Relaxed structures from a DFT study of SiH2Br2 adsorbed on hydroxylated α-Al2O3(0001), with 15.3 bridging OH per nm²

They can include metastable forms and reference structures, such as a clean host or a free molecule. Learned potentials proposed many of the starting structures, and made any amorphous part.

The free adsorbate (2 Br, 2 H and 1 Si atoms), relaxed in r2SCAN+rVV10:
5
pbc="F F F"
Si -0.097 0.142 0.018
H -0.14 1.234 -0.97
H -0.977 0.393 1.172
Br 1.973 -0.054 0.75
Br -0.759 -1.715 -0.97

A slab (49 Al, 2 Br, 23 H, 84 O and 1 Si atoms), relaxed in r2SCAN+rVV10 with the first 35 atoms held:
159
Lattice="12.5758 0 0 -6.2879 10.891 0 0 0 28" pbc="T T F"
Al 0.001 0 5
Al 8.085 1.556 5
Al 3.594 3.112 5
Al -0.897 4.668 5
Al 7.187 6.224 5
Al 2.696 7.78 5
Al -1.796 9.335 5
O 11.002 0.59 5.137
O 1.299 1.069 5.137
O 3.871 1.453 5.137
O 6.511 2.146 5.137
O 9.383 2.625 5.137
O -0.621 3.009 5.137
O 2.019 3.702 5.137
O 4.892 4.181 5.137
O 7.464 4.565 5.137
O -2.472 5.258 5.137
O 0.401 5.737 5.137
O 2.972 6.121 5.137
O 5.612 6.814 5.137
O -4.091 7.293 5.137
O -1.519 7.677 5.137
O 1.121 8.369 5.137
O 3.994 8.848 5.137
O 6.565 9.233 5.137
O -3.37 9.925 5.137
O -0.498 10.404 5.137
O 2.074 10.789 5.137
Al 5.391 1.038 6.002
Al 0.899 2.594 6.002
Al 8.984 4.149 6.002
Al 4.492 5.705 6.002
Al 0.001 7.261 6.002
Al -4.49 8.817 6.002
Al 3.594 10.373 6.002
Al 2.695 0.52 6.28
Al 10.778 2.075 6.278
Al 6.29 3.632 6.283
Al 1.798 5.188 6.279
Al -2.695 6.741 6.283
Al 5.39 8.297 6.282
Al 0.902 9.854 6.281
O 4.275 0.062 7.288
O 6.784 0.554 7.283
O 9.595 0.931 7.275
O -0.222 1.624 7.268
O 2.299 2.114 7.276
O 5.102 2.484 7.283
O 7.868 3.176 7.279
O 10.38 3.673 7.276
O 0.612 4.047 7.276
O 3.379 4.732 7.276
O 5.893 5.225 7.279
O 8.7 5.604 7.278
O -1.114 6.293 7.28
O 1.4 6.78 7.275
O 4.211 7.153 7.277
O 6.974 7.846 7.282
O -3.092 8.349 7.292
O -0.28 8.717 7.283
O 2.481 9.397 7.278
O 4.992 9.891 7.272
O -4.769 10.269 7.289
Al 12.563 0.001 8.14
Al 3.591 3.116 8.149
Al 8.088 1.553 8.155
Al -0.903 4.671 8.153
Al 7.19 6.223 8.155
Al 2.701 7.773 8.152
Al -1.785 9.334 8.15
Al 5.394 1.038 8.613
Al 0.884 2.615 8.596
Al 8.982 4.147 8.613
Al 4.496 5.701 8.615
Al 0.008 7.256 8.614
Al -4.492 8.82 8.621
Al 3.585 10.365 8.614
O 1.073 0.973 9.421
O 8.357 0.115 9.46
O 11.177 0.471 9.46
O 3.869 1.643 9.481
O 6.699 2.032 9.463
O 9.197 2.515 9.461
O -0.628 3.234 9.457
O 2.213 3.585 9.451
O 4.713 4.06 9.462
O 7.468 4.791 9.463
O -2.287 5.146 9.463
O 0.219 5.626 9.465
O 2.977 6.334 9.462
O 5.803 6.698 9.468
O 8.306 7.193 9.47
O -1.526 7.9 9.451
O 1.317 8.252 9.454
O 3.817 8.735 9.462
O 6.564 9.457 9.463
O -3.169 9.844 9.528
O -0.699 10.309 9.508
Al 2.595 0.556 10.303
Al 10.775 2.07 10.388
Al 6.307 3.627 10.392
Al 1.808 5.172 10.393
Al -2.692 6.731 10.394
Al 5.394 8.29 10.399
Al 0.924 9.841 10.404
Al 12.536 0.009 10.717
Al 8.068 1.567 10.731
Al 3.598 3.124 10.727
Al -0.914 4.682 10.724
Al 7.168 6.242 10.731
Al 2.683 7.786 10.724
Al -1.774 9.308 10.721
O 2.491 1.956 11.526
O -0.237 8.834 11.532
O -4.747 10.469 11.545
O 6.936 0.439 11.594
O 9.61 1.093 11.559
O -0.425 1.54 11.603
H 0.297 2.188 11.624
O 5.141 2.634 11.552
O 7.673 3.094 11.62
O -2.05 3.556 11.598
O 0.628 4.189 11.566
O 3.174 4.631 11.626
O 6.04 5.105 11.602
O 8.712 5.776 11.569
O -1.317 6.205 11.617
O 1.551 6.652 11.597
H -0.565 6.821 11.647
O 4.222 7.313 11.568
O 6.767 7.765 11.626
O -2.925 8.236 11.609
O 2.286 9.308 11.613
O 5.145 9.775 11.614
H 5.003 0.629 11.699
H 8.433 3.699 11.652
H 3.921 5.252 11.672
H 7.516 8.382 11.668
H 3.033 9.926 11.663
O -1.981 10.847 11.939
H 7.189 0.176 12.487
H 9.776 1.283 12.482
H 2.388 1.855 12.481
H 5.29 2.828 12.478
H -1.708 3.286 12.454
H 0.791 4.43 12.478
H 6.39 4.832 12.453
H 8.884 5.99 12.486
H 1.887 6.41 12.463
H 4.382 7.555 12.48
H -2.591 7.96 12.466
H -0.03 8.972 12.465
H 5.507 9.522 12.467
H -4.699 10.775 12.463
Si -2.068 10.831 13.682
H 4.747 1.293 13.927
H -2.703 9.52 13.868
Br 2.075 0.85 14.536
Br -0.038 9.945 14.611

A slab (49 Al, 2 Br, 23 H, 84 O and 1 Si atoms), relaxed in r2SCAN+rVV10 with the first 35 atoms held:
159
Lattice="12.5758 0 0 -6.2879 10.891 0 0 0 28" pbc="T T F"
Al 0.001 0 5
Al 8.085 1.556 5
Al 3.594 3.112 5
Al -0.897 4.668 5
Al 7.187 6.224 5
Al 2.696 7.78 5
Al -1.796 9.335 5
O 11.002 0.59 5.137
O 1.299 1.069 5.137
O 3.871 1.453 5.137
O 6.511 2.146 5.137
O 9.383 2.625 5.137
O -0.621 3.009 5.137
O 2.019 3.702 5.137
O 4.892 4.181 5.137
O 7.464 4.565 5.137
O -2.472 5.258 5.137
O 0.401 5.737 5.137
O 2.972 6.121 5.137
O 5.612 6.814 5.137
O -4.091 7.293 5.137
O -1.519 7.677 5.137
O 1.121 8.369 5.137
O 3.994 8.848 5.137
O 6.565 9.233 5.137
O -3.37 9.925 5.137
O -0.498 10.404 5.137
O 2.074 10.789 5.137
Al 5.391 1.038 6.002
Al 0.899 2.594 6.002
Al 8.984 4.149 6.002
Al 4.492 5.705 6.002
Al 0.001 7.261 6.002
Al -4.49 8.817 6.002
Al 3.594 10.373 6.002
Al 2.695 0.52 6.279
Al 10.778 2.075 6.279
Al 6.289 3.632 6.284
Al 1.798 5.188 6.279
Al -2.695 6.741 6.283
Al 5.391 8.296 6.283
Al 0.902 9.854 6.281
O 4.277 0.061 7.287
O 6.786 0.554 7.285
O 9.596 0.931 7.277
O -0.221 1.623 7.271
O 2.299 2.113 7.276
O 5.104 2.484 7.281
O 7.867 3.176 7.28
O 10.38 3.671 7.275
O 0.611 4.045 7.276
O 3.379 4.733 7.276
O 5.893 5.226 7.279
O 8.699 5.603 7.279
O -1.114 6.291 7.279
O 1.4 6.781 7.275
O 4.211 7.154 7.278
O 6.973 7.846 7.283
O -3.093 8.348 7.29
O -0.279 8.716 7.283
O 2.481 9.398 7.279
O 4.992 9.892 7.274
O -4.768 10.269 7.289
Al 12.566 0 8.143
Al 3.592 3.116 8.148
Al -1.785 9.333 8.147
Al 8.088 1.555 8.154
Al -0.905 4.67 8.152
Al 7.189 6.223 8.159
Al 2.701 7.773 8.153
Al 5.395 1.038 8.614
Al 0.885 2.614 8.597
Al 8.978 4.148 8.615
Al 4.496 5.701 8.617
Al 0.007 7.253 8.613
Al -4.491 8.818 8.621
Al 3.587 10.366 8.614
O 1.079 0.973 9.429
O 2.211 3.584 9.449
O -1.531 7.895 9.446
O 8.358 0.117 9.463
O 11.178 0.471 9.465
O 3.871 1.645 9.474
O 6.697 2.033 9.469
O 9.197 2.514 9.462
O -0.628 3.23 9.458
O 4.711 4.061 9.461
O 7.465 4.79 9.469
O -2.289 5.143 9.463
O 0.219 5.624 9.462
O 2.976 6.337 9.462
O 5.802 6.699 9.468
O 8.305 7.192 9.472
O 1.319 8.252 9.453
O 3.816 8.737 9.465
O 6.567 9.459 9.465
O -3.166 9.844 9.521
O -0.697 10.305 9.508
Al 2.613 0.559 10.304
Al 10.777 2.068 10.392
Al 6.297 3.63 10.41
Al 1.806 5.174 10.392
Al -2.694 6.727 10.403
Al 5.397 8.29 10.397
Al 0.927 9.838 10.395
Al 12.541 0.011 10.721
Al 8.066 1.577 10.725
Al 3.593 3.123 10.723
Al -0.915 4.677 10.722
Al 7.169 6.24 10.736
Al 2.684 7.788 10.726
Al -1.783 9.292 10.713
O 2.467 1.96 11.531
O -0.232 8.85 11.513
O -4.736 10.462 11.534
O 6.92 0.445 11.594
O 9.601 1.091 11.566
O -0.421 1.536 11.613
H 0.313 2.172 11.631
O 5.128 2.655 11.563
O 7.671 3.095 11.625
O -2.05 3.55 11.598
O 0.627 4.193 11.561
O 3.167 4.635 11.618
O 6.035 5.114 11.606
O 8.711 5.775 11.578
O -1.319 6.195 11.611
O 1.548 6.66 11.6
O 4.223 7.318 11.567
O 6.77 7.767 11.626
O -2.927 8.233 11.613
O 2.285 9.316 11.618
O 5.15 9.775 11.616
H 5.149 0.472 11.726
H 8.425 3.708 11.659
H 3.92 5.247 11.669
H -0.562 6.8 11.656
H 7.53 8.372 11.658
H 3.039 9.929 11.658
O -1.97 10.837 11.928
H 7.222 0.175 12.466
H 9.765 1.32 12.481
H 2.586 1.885 12.489
H 5.215 2.842 12.5
H -1.706 3.296 12.457
H 0.8 4.417 12.476
H 6.363 4.84 12.465
H 8.889 6.009 12.489
H 1.888 6.4 12.46
H 4.389 7.535 12.484
H -2.595 7.987 12.489
H -0.063 8.816 12.459
H 5.513 9.501 12.461
H -4.61 10.699 12.457
Si -2.061 10.745 13.676
H -3.451 10.26 13.775
H 5.604 0.306 13.953
Br 3.476 1.946 14.603
Br -1.405 8.592 14.568

A slab (49 Al, 2 Br, 23 H, 84 O and 1 Si atoms), relaxed in r2SCAN+rVV10 with the first 35 atoms held:
159
Lattice="12.5758 0 0 -6.2879 10.891 0 0 0 28" pbc="T T F"
Al 0.001 0 5
Al 8.085 1.556 5
Al 3.594 3.112 5
Al -0.897 4.668 5
Al 7.187 6.224 5
Al 2.696 7.78 5
Al -1.796 9.335 5
O 11.002 0.59 5.137
O 1.299 1.069 5.137
O 3.871 1.453 5.137
O 6.511 2.146 5.137
O 9.383 2.625 5.137
O -0.621 3.009 5.137
O 2.019 3.702 5.137
O 4.892 4.181 5.137
O 7.464 4.565 5.137
O -2.472 5.258 5.137
O 0.401 5.737 5.137
O 2.972 6.121 5.137
O 5.612 6.814 5.137
O -4.091 7.293 5.137
O -1.519 7.677 5.137
O 1.121 8.369 5.137
O 3.994 8.848 5.137
O 6.565 9.233 5.137
O -3.37 9.925 5.137
O -0.498 10.404 5.137
O 2.074 10.789 5.137
Al 5.391 1.038 6.002
Al 0.899 2.594 6.002
Al 8.984 4.149 6.002
Al 4.492 5.705 6.002
Al 0.001 7.261 6.002
Al -4.49 8.817 6.002
Al 3.594 10.373 6.002
Al 2.696 0.519 6.281
Al 10.78 2.075 6.281
Al 6.289 3.631 6.281
Al 1.797 5.187 6.281
Al -2.694 6.743 6.281
Al 5.39 8.298 6.281
Al 0.899 9.854 6.281
O 4.276 0.066 7.281
O 6.789 0.559 7.278
O 9.597 0.933 7.278
O -0.216 1.622 7.28
O 2.297 2.116 7.279
O 5.106 2.489 7.279
O 7.868 3.177 7.28
O 10.382 3.67 7.278
O 0.615 4.045 7.28
O 3.376 4.732 7.282
O 5.89 5.227 7.279
O 8.699 5.601 7.279
O -1.114 6.289 7.28
O 1.399 6.782 7.279
O 4.208 7.156 7.279
O 6.97 7.844 7.28
O -3.092 8.338 7.277
O -0.283 8.712 7.279
O 2.478 9.4 7.28
O 4.991 9.894 7.277
O -4.775 10.268 7.279
Al -6.288 10.89 8.149
Al 8.086 1.555 8.152
Al 3.595 3.11 8.152
Al -0.898 4.667 8.151
Al 7.187 6.222 8.151
Al 2.696 7.778 8.152
Al -1.795 9.334 8.15
Al 5.388 1.038 8.611
Al 0.895 2.594 8.611
Al 8.98 4.15 8.612
Al 4.489 5.706 8.612
Al -0.002 7.261 8.612
Al -4.494 8.818 8.611
Al 3.59 10.374 8.612
O 8.359 0.12 9.463
O 11.187 0.48 9.466
O 1.112 0.965 9.466
O 3.869 1.677 9.464
O 6.693 2.034 9.469
O 9.194 2.518 9.463
O -0.622 3.231 9.467
O 2.201 3.588 9.474
O 4.704 4.076 9.468
O 7.462 4.789 9.464
O -2.288 5.148 9.464
O 0.214 5.632 9.468
O 2.97 6.343 9.466
O 5.795 6.702 9.469
O 8.298 7.189 9.467
O -1.521 7.899 9.464
O 1.304 8.256 9.469
O 3.806 8.743 9.466
O 6.56 9.455 9.459
O -3.184 9.812 9.464
O -0.684 10.299 9.467
Al 2.697 0.516 10.383
Al 10.776 2.072 10.389
Al 6.29 3.629 10.387
Al 1.798 5.185 10.388
Al -2.695 6.74 10.387
Al 5.39 8.298 10.389
Al 0.9 9.852 10.387
Al 12.556 0.018 10.718
Al 8.063 1.575 10.724
Al 3.571 3.131 10.726
Al -0.921 4.686 10.72
Al 7.163 6.245 10.723
Al 2.673 7.8 10.723
Al -1.818 9.354 10.721
O -4.762 10.43 11.546
O 6.938 0.443 11.612
H 4.828 0.595 11.648
O 9.604 1.099 11.565
O -0.421 1.54 11.634
O 2.452 1.994 11.618
H 0.324 2.165 11.632
O 5.114 2.655 11.569
O 7.662 3.098 11.629
O 10.516 3.56 11.586
H 8.419 3.71 11.644
O 0.617 4.211 11.579
O 3.17 4.652 11.632
O 6.04 5.111 11.611
O 8.704 5.77 11.57
O -1.322 6.206 11.63
O 1.551 6.665 11.615
O 4.213 7.324 11.571
O 6.761 7.766 11.629
O -2.942 8.223 11.612
H 7.511 8.386 11.647
O -0.277 8.877 11.568
O 2.272 9.322 11.628
O 5.137 9.783 11.602
H 3.025 9.937 11.647
O -2.217 10.876 11.629
H 3.923 5.266 11.654
H -0.571 6.824 11.651
H 7.338 0.157 12.437
H 2.872 1.679 12.422
H 6.442 4.824 12.435
H 1.963 6.38 12.434
H -2.542 7.937 12.437
H 5.509 9.525 12.449
H 9.78 1.338 12.476
H 5.284 2.913 12.474
H -1.752 3.306 12.458
H 0.761 4.528 12.47
H 8.867 6.038 12.473
H 4.384 7.591 12.474
H -0.108 9.137 12.473
H -4.586 10.615 12.468
H 0.829 2.352 13.871
Br 10.538 2.231 14.905
Br -5.888 10.402 14.872
Si 0.115 1.704 14.98
H 0.596 2.126 16.308

A slab (49 Al, 2 Br, 23 H, 84 O and 1 Si atoms), relaxed in r2SCAN+rVV10 with the first 35 atoms held:
159
Lattice="12.5758 0 0 -6.2879 10.891 0 0 0 28" pbc="T T F"
Al 0.001 0 5
Al 8.085 1.556 5
Al 3.594 3.112 5
Al -0.897 4.668 5
Al 7.187 6.224 5
Al 2.696 7.78 5
Al -1.796 9.335 5
O 11.002 0.59 5.137
O 1.299 1.069 5.137
O 3.871 1.453 5.137
O 6.511 2.146 5.137
O 9.383 2.625 5.137
O -0.621 3.009 5.137
O 2.019 3.702 5.137
O 4.892 4.181 5.137
O 7.464 4.565 5.137
O -2.472 5.258 5.137
O 0.401 5.737 5.137
O 2.972 6.121 5.137
O 5.612 6.814 5.137
O -4.091 7.293 5.137
O -1.519 7.677 5.137
O 1.121 8.369 5.137
O 3.994 8.848 5.137
O 6.565 9.233 5.137
O -3.37 9.925 5.137
O -0.498 10.404 5.137
O 2.074 10.789 5.137
Al 5.391 1.038 6.002
Al 0.899 2.594 6.002
Al 8.984 4.149 6.002
Al 4.492 5.705 6.002
Al 0.001 7.261 6.002
Al -4.49 8.817 6.002
Al 3.594 10.373 6.002
Al 2.696 0.519 6.28
Al 10.78 2.075 6.281
Al 6.288 3.631 6.28
Al 1.797 5.187 6.281
Al -2.694 6.743 6.281
Al 5.39 8.298 6.281
Al 0.899 9.854 6.281
O 4.276 0.065 7.28
O 6.789 0.559 7.277
O 9.599 0.933 7.281
O -0.217 1.621 7.282
O 2.296 2.114 7.278
O 5.106 2.489 7.278
O 7.868 3.177 7.28
O 10.382 3.671 7.277
O 0.614 4.044 7.279
O 3.377 4.733 7.279
O 5.89 5.227 7.278
O 8.699 5.601 7.279
O -1.115 6.289 7.28
O 1.399 6.782 7.278
O 4.208 7.157 7.279
O 6.97 7.845 7.281
O -3.092 8.338 7.278
O -0.283 8.712 7.279
O 2.479 9.401 7.281
O 4.992 9.896 7.281
O -4.775 10.268 7.279
Al 8.086 1.555 8.149
Al 3.594 3.11 8.15
Al -0.898 4.667 8.15
Al 7.187 6.222 8.151
Al 2.695 7.778 8.152
Al -1.795 9.334 8.151
Al -6.285 10.89 8.152
Al 5.387 1.038 8.611
Al 0.896 2.595 8.612
Al 8.979 4.151 8.611
Al 4.488 5.705 8.611
Al -0.003 7.262 8.612
Al -4.492 8.817 8.611
Al 3.591 10.374 8.613
O 8.36 0.121 9.464
O 11.185 0.479 9.48
O 1.109 0.964 9.469
O 3.869 1.676 9.46
O 6.694 2.034 9.466
O 9.196 2.521 9.465
O -0.626 3.228 9.465
O 2.205 3.591 9.462
O 4.705 4.076 9.466
O 7.461 4.788 9.464
O -2.289 5.146 9.467
O 0.213 5.63 9.463
O 2.97 6.344 9.463
O 5.796 6.701 9.466
O 8.298 7.188 9.467
O -1.521 7.9 9.463
O 1.305 8.257 9.468
O 3.807 8.744 9.466
O 6.563 9.456 9.463
O -3.185 9.813 9.465
O -0.684 10.299 9.466
Al 2.7 0.518 10.385
Al 10.776 2.076 10.39
Al 6.287 3.629 10.388
Al 1.797 5.185 10.388
Al -2.694 6.742 10.387
Al 5.389 8.295 10.381
Al 0.899 9.852 10.389
Al 12.559 0.016 10.724
Al 8.059 1.575 10.717
Al 3.571 3.132 10.72
Al -0.919 4.691 10.721
Al 7.163 6.242 10.723
Al 2.672 7.798 10.725
Al -1.818 9.356 10.723
O 6.937 0.444 11.608
O 9.6 1.106 11.575
O -0.408 1.543 11.65
O 2.436 2.001 11.588
H 0.347 2.16 11.63
O 5.111 2.653 11.565
O 7.662 3.096 11.627
O -2.045 3.557 11.608
H 8.41 3.716 11.645
O 0.622 4.21 11.553
O 3.167 4.65 11.629
O 6.037 5.111 11.609
O 8.705 5.766 11.567
O -1.323 6.209 11.627
O 1.544 6.667 11.604
O 4.215 7.323 11.565
O 6.763 7.766 11.627
O -2.945 8.224 11.609
H 7.521 8.375 11.642
O -0.278 8.879 11.568
O 2.271 9.32 11.63
O 5.147 9.776 11.617
O -4.762 10.429 11.562
O -2.223 10.876 11.627
H 4.814 0.604 11.656
H 3.92 5.265 11.655
H -0.568 6.821 11.652
H 3.023 9.934 11.659
H 7.325 0.163 12.44
H 6.424 4.828 12.441
H 1.911 6.381 12.444
H -2.554 7.939 12.439
H 5.562 9.447 12.418
H 9.712 1.427 12.47
H 2.768 1.752 12.454
H 5.276 2.899 12.475
H -1.665 3.303 12.452
H 0.8 4.393 12.475
H 8.875 6.017 12.475
H 4.383 7.566 12.475
H -0.108 9.128 12.476
H -4.552 10.645 12.47
H 6.203 10.863 13.918
H 10.769 1.784 14.077
Si -0.583 1.165 14.609
Br 1.018 2.691 14.727
Br 11.483 0.523 16.671
